Relaxed point defects in Ti4MoN4 (I4/m)

Each is one defect in a periodic cell, named by the atoms that it adds and removes. Nearby atoms may have rearranged, and its site needn't be the most stable one. Unless it was free, the lattice is the bulk crystal's, which may come from another functional.

One N vacancy (Mo8N31Ti32), relaxed in r2SCAN:
71
Lattice="-6.6433 6.6433 0 -6.6433 -6.6433 0 6.6433 0 8.4765" pbc="T T T"
N -7.316 -4.607 0
Ti -5.307 -4.08 0
Ti -7.992 -2.633 0
Ti -10.669 -1.28 0
Ti -3.959 -1.298 0
N -8.666 -0.683 0
N -2.027 -0.664 0
Mo -6.622 -0.028 0
Mo -0.002 0.002 0
N -11.257 0.674 0
N -4.606 0.676 0
Ti -9.255 1.292 0
Ti -2.639 1.306 0
N -7.312 2.006 0
Ti -5.364 2.621 0
Ti -7.941 4.013 0
N -5.965 4.608 0
Ti -4.619 -5.954 2.122
N -5.353 -3.995 2.121
Mo -3.345 -3.308 2.053
N -7.932 -2.634 2.114
N -1.304 -2.649 2.12
Ti -5.946 -2.011 2.145
N -3.998 -1.289 2.127
Ti -8.665 -0.701 2.108
Ti -2.039 -0.683 2.125
Ti -4.627 0.675 2.11
N -9.289 1.301 2.122
N -2.641 1.298 2.122
Ti -7.329 2.016 2.122
Ti -0.683 2.06 2.105
N -5.347 2.639 2.118
Mo -3.327 3.321 2.126
Ti -5.965 4.613 2.114
N -4.007 5.347 2.117
Ti -2.63 -5.358 4.235
Ti -5.362 -4.015 4.236
Ti -1.297 -2.629 4.24
N -5.966 -2.031 4.232
N 0.677 -2.031 4.245
Ti -4.014 -1.285 4.243
N -8.676 -0.682 4.239
N -2.033 -0.682 4.237
Mo -6.648 0.004 4.229
Mo -0.005 0.004 4.247
N -4.615 0.684 4.24
N 2.029 0.684 4.236
Ti -2.63 1.286 4.242
N -7.33 2.032 4.242
N -0.687 2.032 4.235
Ti -5.362 2.628 4.241
Ti -1.297 4.014 4.237
Ti -4.014 5.359 4.234
Ti 0.698 -2.011 6.332
N 2.646 -1.289 6.35
N -2.641 -5.346 6.354
Ti -0.683 -4.584 6.372
Mo -3.327 -3.322 6.35
N -1.289 -2.634 6.363
Ti -5.965 -2.031 6.362
N -4.007 -1.296 6.36
Ti -2.022 -0.701 6.368
Ti -4.619 0.689 6.354
Ti 2.017 0.675 6.366
N -2.646 1.301 6.355
Ti -0.685 2.016 6.355
N -5.353 2.648 6.356
N 1.296 2.639 6.359
Mo -3.345 3.335 6.424
N -1.304 3.994 6.357
Ti -2.039 5.96 6.352
